Relaxed surfaces of Sc4AlO3 (P63/mmc)

Miller indices refer to the conventional cell with roughly a = 3.2 Å, c = 24.5 Å. A slab's termination, or an adsorbate's site, needn't be the most stable one. Unless it was free, the lattice is the bulk crystal's, which may come from another functional.

A (10-10) slab (8 Al, 24 O and 32 Sc atoms), relaxed in r2SCAN:
64
Lattice="3.1629 0 0 0 24.5328 0 0 0 30.4219" pbc="T T F"
Al 0 18.4 8.017
Sc 1.581 16.039 8.531
Sc 1.581 20.761 8.531
O 0 14.731 9.337
O 0 22.068 9.337
Sc 1.581 13.638 10.322
Sc 1.581 23.161 10.322
Al 1.581 18.4 10.351
O 0 12.359 11.235
Sc 0 16.146 11.192
Sc 0 20.653 11.192
O 0 24.441 11.235
Sc 1.581 1.196 12.052
Sc 1.581 11.071 12.052
O 1.581 14.808 12.099
O 1.581 21.991 12.099
O 0 2.466 12.806
O 0 9.8 12.806
Sc 0 13.66 13.059
Al 0 18.4 13.055
Sc 0 23.139 13.059
Sc 1.581 3.807 13.696
Sc 1.581 8.46 13.696
O 1.581 12.27 13.818
O 1.581 24.529 13.818
Sc 1.581 16.096 13.96
Sc 1.581 20.703 13.96
Sc 0 1.306 14.742
Al 0 6.133 14.664
Sc 0 10.961 14.742
O 0 14.856 14.913
O 0 21.943 14.913
O 1.581 2.59 15.509
O 1.581 9.677 15.509
Sc 1.581 13.572 15.68
Sc 1.581 23.227 15.68
Al 1.581 18.4 15.757
Sc 0 3.83 16.462
Sc 0 8.437 16.462
O 0 0.004 16.604
O 0 12.263 16.604
Sc 0 16.073 16.726
Sc 0 20.726 16.726
Sc 1.581 1.393 17.363
Al 1.581 6.133 17.367
Sc 1.581 10.873 17.363
O 1.581 14.732 17.616
O 1.581 22.067 17.616
O 0 2.542 18.323
O 0 9.725 18.323
Sc 0 13.462 18.37
Sc 0 23.337 18.37
O 1.581 0.092 19.186
Sc 1.581 3.88 19.23
Sc 1.581 8.386 19.23
O 1.581 12.174 19.186
Sc 0 1.372 20.1
Al 0 6.133 20.071
Sc 0 10.894 20.1
O 1.581 2.464 21.085
O 1.581 9.802 21.085
Sc 0 3.772 21.891
Sc 0 8.494 21.891
Al 1.581 6.133 22.405

A (10-13) slab (8 Al, 24 O and 32 Sc atoms), relaxed in r2SCAN with the first 23 atoms held:
64
Lattice="3.1629 0 0 1.5814 25.8725 0 0 0 25.7222" pbc="T T F"
Sc 3.163 10.565 11.116
Sc 3.163 0.154 11.481
Sc 3.163 23.356 11.549
O 1.581 9.021 11.562
Sc 3.163 17.889 11.644
Sc 1.581 20.559 11.576
Sc 3.163 7.478 12.008
O 1.581 6.069 12.499
Al 3.163 15.127 12.645
Sc 1.581 12.655 12.779
O 1.581 24.185 12.79
Sc 3.163 4.518 12.943
O 1.581 18.86 12.932
O 3.163 21.523 12.861
Al 1.581 2.046 13.078
O 3.163 11.104 13.223
Sc 1.581 9.695 13.714
Sc 1.581 22.486 14.147
Sc 3.163 25.156 14.078
O 3.163 8.151 14.16
Sc 1.581 17.019 14.241
Sc 3.163 19.689 14.173
Sc 1.581 6.608 14.606
Sc 1.581 14.19 7.618
O 3.163 12.687 7.94
Al 3.163 16.527 7.984
O 1.581 20.575 8.067
Sc 1.581 11.363 8.579
Sc 3.163 21.477 8.839
Sc 1.581 1.103 8.919
Sc 1.581 24.308 8.91
O 3.163 9.83 8.996
Sc 1.581 18.754 8.964
Sc 1.581 8.373 9.519
O 3.163 6.925 9.823
Sc 3.163 13.508 10.142
Al 1.581 15.935 10.209
Sc 1.581 5.418 10.339
O 3.163 19.764 10.322
O 1.581 22.384 10.34
O 3.163 25.097 10.259
Al 3.163 2.914 10.624
O 1.581 11.95 10.631
O 3.163 5.225 15.091
Al 1.581 14.248 15.078
Sc 3.163 11.764 15.389
O 1.581 20.647 15.418
O 3.163 23.278 15.405
Al 3.163 1.25 15.495
O 3.163 17.962 15.517
Sc 1.581 3.671 15.583
O 1.581 10.249 15.895
Sc 3.163 8.801 16.205
O 1.581 7.346 16.723
Sc 1.581 24.322 16.733
Sc 3.163 15.989 16.786
Sc 1.581 18.765 16.92
Sc 3.163 21.561 16.957
Sc 3.163 5.813 17.146
Al 1.581 0.664 17.718
O 3.163 19.715 17.695
O 1.581 22.518 17.653
O 1.581 4.494 17.786
Sc 3.163 2.991 18.107

A (10-11) slab (8 Al, 24 O and 32 Sc atoms), relaxed in r2SCAN with the first 40 atoms held:
64
Lattice="3.1629 0 0 1.5814 24.6852 0 0 0 30.5243" pbc="T T F"
Al 1.581 17.779 11.732
O 3.163 11.583 11.959
Sc 1.581 22.561 12.266
Sc 3.163 15.391 12.384
O 3.163 1.676 12.69
Sc 1.581 10.168 12.719
Sc 3.163 19.965 12.894
O 1.581 13.968 13.144
O 3.163 23.773 13.32
O 3.163 8.893 13.496
Sc 1.581 2.896 13.745
Sc 3.163 12.694 13.92
O 1.581 21.185 13.949
Sc 1.581 7.471 14.256
Sc 3.163 0.3 14.374
Al 3.163 17.475 14.454
O 1.581 11.279 14.681
Al 3.163 5.082 14.908
Sc 3.163 22.257 14.988
Sc 1.581 15.087 15.106
O 1.581 1.372 15.412
Sc 3.163 9.864 15.442
Sc 1.581 19.661 15.617
O 3.163 13.664 15.866
O 1.581 23.469 16.042
O 1.581 8.589 16.218
Sc 3.163 2.592 16.467
Sc 1.581 12.39 16.642
O 3.163 20.881 16.672
Sc 3.163 7.167 16.978
Sc 3.163 24.682 17.096
Al 1.581 17.172 17.176
O 3.163 10.975 17.403
Al 1.581 4.778 17.63
Sc 1.581 21.953 17.71
Sc 3.163 14.783 17.828
O 3.163 1.068 18.134
Sc 1.581 9.56 18.164
O 1.581 13.36 18.588
O 3.163 23.166 18.764
Sc 3.163 20.666 7.647
O 1.581 21.899 8.49
Al 3.163 17.997 9.254
Sc 3.163 22.866 9.619
Sc 1.581 15.595 9.724
Sc 1.581 20.281 10.163
O 3.163 14.201 10.379
O 1.581 24.108 10.645
Sc 1.581 12.979 11.251
O 3.163 21.498 11.255
Sc 1.581 0.523 11.735
O 3.163 8.285 18.927
Sc 1.581 2.296 19.201
Sc 3.163 12.025 19.275
Sc 1.581 6.863 19.708
Sc 1.581 24.39 19.759
O 1.581 10.702 20.084
Al 3.163 4.492 20.252
Sc 3.163 9.279 20.813
O 1.581 0.682 20.883
O 1.581 8.076 21.695
Sc 3.163 1.923 21.812
Sc 3.163 6.666 22.337
Al 1.581 4.239 22.569

A (10-12) slab (8 Al, 24 O and 32 Sc atoms), relaxed in r2SCAN with the first 25 atoms held:
64
Lattice="3.1629 0 0 0 25.137 0 0 0 25.4935" pbc="T T F"
O 1.581 21.302 10.815
Al 0 17.559 10.915
Sc 0 9.886 11.072
Sc 0 2.546 11.304
Sc 1.581 15.114 11.304
Sc 1.581 25.034 11.648
O 1.581 8.535 11.706
O 0 13.618 11.906
Sc 0 22.255 11.963
Sc 0 7.038 12.307
Sc 1.581 19.606 12.307
Sc 1.581 12.267 12.539
Al 1.581 4.593 12.697
O 0 0.85 12.797
O 0 10.778 13.142
O 1.581 23.346 13.142
O 0 20.705 13.488
Al 1.581 16.962 13.588
Sc 1.581 9.289 13.745
Sc 1.581 1.949 13.978
Sc 0 14.517 13.978
Sc 0 24.437 14.322
O 0 7.938 14.379
O 1.581 13.021 14.579
Sc 1.581 21.658 14.637
O 0 2.34 7.838
O 0 11.688 8.079
O 1.581 24.631 8.122
Sc 1.581 10.535 8.489
O 0 21.889 8.485
Sc 1.581 3.29 8.591
Al 1.581 17.97 8.639
Sc 0 0.538 8.733
Sc 0 15.624 8.67
O 0 9.063 8.992
Sc 1.581 22.889 9.1
O 1.581 14.221 9.227
Sc 0 20.185 9.569
Sc 1.581 7.62 9.661
Sc 0 12.877 9.786
O 1.581 1.481 10.082
Al 0 5.197 10.191
O 1.581 11.369 10.46
O 0 23.961 10.486
Sc 1.581 6.402 14.981
Sc 0 19.007 14.984
Al 0 3.992 15.286
Sc 0 11.668 15.28
O 1.581 0.248 15.434
O 0 22.729 15.691
O 1.581 10.154 15.755
Al 0 16.383 16.099
O 1.581 20.068 16.089
Sc 0 8.714 16.486
Sc 1.581 13.938 16.639
Sc 0 1.318 16.655
O 1.581 7.34 17.033
Sc 1.581 23.781 17.04
O 0 12.586 17.334
Sc 0 21.028 17.355
Al 1.581 3.557 17.578
Sc 0 5.917 17.609
Sc 1.581 18.371 17.607
Sc 1.581 11.152 17.757
